Relaxed structures: P-3m1 ZrSe2(0001) on C2/c BiVO4(110)

5 cells of ZrSe2(0001) on 2 of BiVO4(110), with [1-100] along [1-10]; the film is strained by +4.8% and −1.1% in the plane and −0.7% along its normal. The learned potential PET-MAD placed the film on the substrate, for up to three pairs of terminations. DFT then relaxed up to 6 Å on each side of the interface, with the rest of the substrate held and the rest of the film rigid, and the same atoms of each slab alone.

The interface (16 Bi, 64 O, 40 Se, 16 V and 20 Zr atoms), relaxed in r2SCAN+rVV10:
156
Lattice="-2.5544 6.323 0 -7.6664 -6.323 0 0 0 56" pbc="T T F"
O -4.667 -2.325 7.179
O -2.111 3.998 7.179
Bi -6.342 -4.201 7.413
Bi -3.786 2.122 7.413
O -8.31 -0.037 7.592
O -3.2 -0.037 7.592
O -5.653 1.022 8.056
O -0.542 1.022 8.056
V -8.828 -1.511 8.256
V -3.718 -1.511 8.256
O -7.395 -2.547 8.55
O -4.839 3.776 8.55
O -5.26 -4.105 9.264
O -2.704 2.218 9.264
V -6.404 1.169 9.555
V -1.294 1.169 9.555
O -9.644 -1.286 9.794
O -4.534 -1.286 9.794
O -7.072 -0.229 10.322
O -1.962 -0.229 10.322
O -7.771 -4.564 10.59
O -5.215 1.76 10.59
Bi -6.339 -2.432 10.65
Bi -3.783 3.891 10.65
Bi -8.916 0.146 11.9
Bi -3.806 0.146 11.9
O -5.08 -4.097 12.015
O -2.524 2.226 12.015
O -8.228 -2.155 12.243
O -3.117 -2.155 12.243
O -5.672 -1.178 12.676
O -3.116 5.145 12.676
V -6.385 2.811 13.032
V -1.274 2.811 13.032
O -7.664 -4.643 13.323
O -5.108 1.68 13.323
O -7.663 0.281 13.92
O -2.552 0.281 13.92
V -6.386 -0.85 14.211
V -1.275 -0.85 14.211
O -4.543 -3.183 14.567
O -1.988 3.14 14.567
O -7.099 -2.207 14.999
O -4.543 4.116 14.999
O -5.109 -0.305 15.243
O -2.553 6.018 15.243
Bi -6.386 -4.543 15.374
Bi -3.83 1.78 15.374
Bi -8.941 -1.89 16.549
Bi -3.831 -1.89 16.549
O -7.663 0.195 16.68
O -2.553 0.195 16.68
O -8.229 -4.226 16.923
O -5.673 2.097 16.923
O -5.674 -3.249 17.355
O -3.118 3.074 17.355
V -6.386 0.74 17.712
V -1.276 0.74 17.712
O -5.109 -0.391 18.003
O -2.553 5.932 18.003
O -7.664 -1.79 18.6
O -2.554 -1.79 18.6
V -6.387 -2.921 18.89
V -3.831 3.402 18.89
O -7.099 1.069 19.247
O -1.989 1.069 19.247
O -7.066 -4.305 19.64
O -4.51 2.02 19.641
O -5.129 -2.347 19.913
O -2.575 3.976 19.916
Bi -8.954 -0.272 20.017
Bi -3.842 -0.28 20.016
O -7.549 -1.875 21.345
O -2.448 -1.875 21.336
Bi -6.43 2.305 21.253
Bi -1.312 2.316 21.257
O -5.679 0.109 21.606
O -0.568 0.113 21.584
O -8.224 1.167 22.114
O -3.093 1.159 22.124
V -6.352 -1.288 22.376
V -3.791 5.038 22.352
O -2.389 3.981 22.643
O -4.949 -2.349 22.656
O -5.35 2.404 23.346
O -7.913 -3.89 23.372
V -6.486 -4.934 23.653
V -3.922 1.373 23.651
O -7.097 -1.13 23.884
O -1.967 -1.123 23.862
O -9.574 -0.077 24.319
O -4.439 -0.1 24.332
Bi -3.818 -2.261 24.482
Bi -8.968 -2.24 24.496
O -5.504 -4.148 24.73
O -2.981 2.202 24.733
Se -5.157 -2.713 27.543
Se -8.169 -0.2 27.482
Se -4.626 1.062 27.476
Se -1.016 2.332 27.492
Se -4.111 4.87 27.451
Zr -3.748 -0.993 29.033
Zr -0.152 0.248 28.991
Zr -6.801 1.513 29.022
Zr -3.248 2.776 28.982
Zr -7.34 -2.269 29.07
Se -2.359 0.711 30.538
Se -5.426 3.233 30.546
Se -6.461 -4.38 30.558
Se -5.945 -0.556 30.58
Se -1.888 4.49 30.55
Se -8.64 -3.885 33.601
Se -5.062 -2.62 33.601
Se -8.128 -0.091 33.601
Se -4.551 1.174 33.601
Se -4.039 4.967 33.601
Zr -7.774 -5.973 35.14
Zr -7.263 -2.18 35.14
Zr -3.685 -0.915 35.14
Zr -6.751 1.614 35.14
Zr -3.174 2.879 35.14
Se -6.404 -4.269 36.678
Se -9.47 -1.739 36.678
Se -5.892 -0.475 36.678
Se -2.315 0.79 36.678
Se -5.381 3.319 36.678
Se -8.64 -3.885 39.751
Se -5.062 -2.62 39.751
Se -8.128 -0.091 39.751
Se -4.551 1.174 39.751
Se -4.039 4.967 39.751
Zr -7.774 -5.973 41.29
Zr -7.263 -2.18 41.29
Zr -3.685 -0.915 41.29
Zr -6.751 1.614 41.29
Zr -3.174 2.879 41.29
Se -6.404 -4.269 42.829
Se -9.47 -1.739 42.829
Se -5.892 -0.475 42.829
Se -2.315 0.79 42.829
Se -5.381 3.319 42.829
Se -8.596 -3.817 45.841
Se -5.019 -2.552 45.841
Se -8.085 -0.023 45.841
Se -4.507 1.242 45.841
Se -3.996 5.035 45.841
Zr -7.732 -5.913 47.37
Zr -7.221 -2.119 47.37
Zr -3.644 -0.854 47.37
Zr -6.709 1.675 47.37
Zr -3.132 2.94 47.37
Se -6.355 -4.195 48.903
Se -9.421 -1.666 48.903
Se -5.844 -0.401 48.903
Se -2.266 0.864 48.903
Se -5.332 3.393 48.903

The strained slab of P-3m1 ZrSe2(0001) alone (40 Se and 20 Zr atoms), relaxed in r2SCAN+rVV10:
60
Lattice="-2.5544 6.323 0 -7.6664 -6.323 0 0 0 34.56" pbc="T T F"
Se -5.127 -2.704 6.593
Se -8.193 -0.175 6.593
Se -4.615 1.089 6.593
Se -1.038 2.354 6.593
Se -4.104 4.883 6.593
Zr -7.324 -2.262 8.123
Zr -3.747 -0.997 8.123
Zr -0.169 0.268 8.123
Zr -6.813 1.532 8.123
Zr -3.235 2.797 8.123
Se -6.457 -4.341 9.65
Se -5.946 -0.548 9.65
Se -2.369 0.717 9.65
Se -5.434 3.246 9.65
Se -1.857 4.511 9.65
Se -5.075 -2.637 12.665
Se -8.141 -0.108 12.665
Se -4.563 1.157 12.665
Se -0.986 2.422 12.665
Se -4.052 4.951 12.665
Zr -7.787 -5.99 14.204
Zr -7.275 -2.196 14.204
Zr -3.698 -0.932 14.204
Zr -6.764 1.598 14.204
Zr -3.186 2.862 14.204
Se -6.416 -4.285 15.742
Se -9.482 -1.756 15.742
Se -5.904 -0.491 15.742
Se -2.327 0.773 15.742
Se -5.393 3.303 15.742
Se -5.075 -2.637 18.816
Se -8.141 -0.108 18.816
Se -4.563 1.157 18.816
Se -0.986 2.422 18.816
Se -4.052 4.951 18.816
Zr -7.787 -5.99 20.355
Zr -7.275 -2.196 20.355
Zr -3.698 -0.932 20.355
Zr -6.764 1.598 20.355
Zr -3.186 2.862 20.355
Se -6.416 -4.285 21.893
Se -9.482 -1.756 21.893
Se -5.904 -0.491 21.893
Se -2.327 0.773 21.893
Se -5.393 3.303 21.893
Se -8.609 -3.834 24.905
Se -5.031 -2.569 24.905
Se -8.097 -0.04 24.905
Se -4.52 1.225 24.905
Se -4.008 5.019 24.905
Zr -7.745 -5.929 26.435
Zr -7.233 -2.135 26.435
Zr -3.656 -0.871 26.435
Zr -6.722 1.658 26.435
Zr -3.144 2.923 26.435
Se -6.368 -4.211 27.967
Se -9.434 -1.682 27.967
Se -5.856 -0.418 27.967
Se -2.279 0.847 27.967
Se -5.345 3.376 27.967
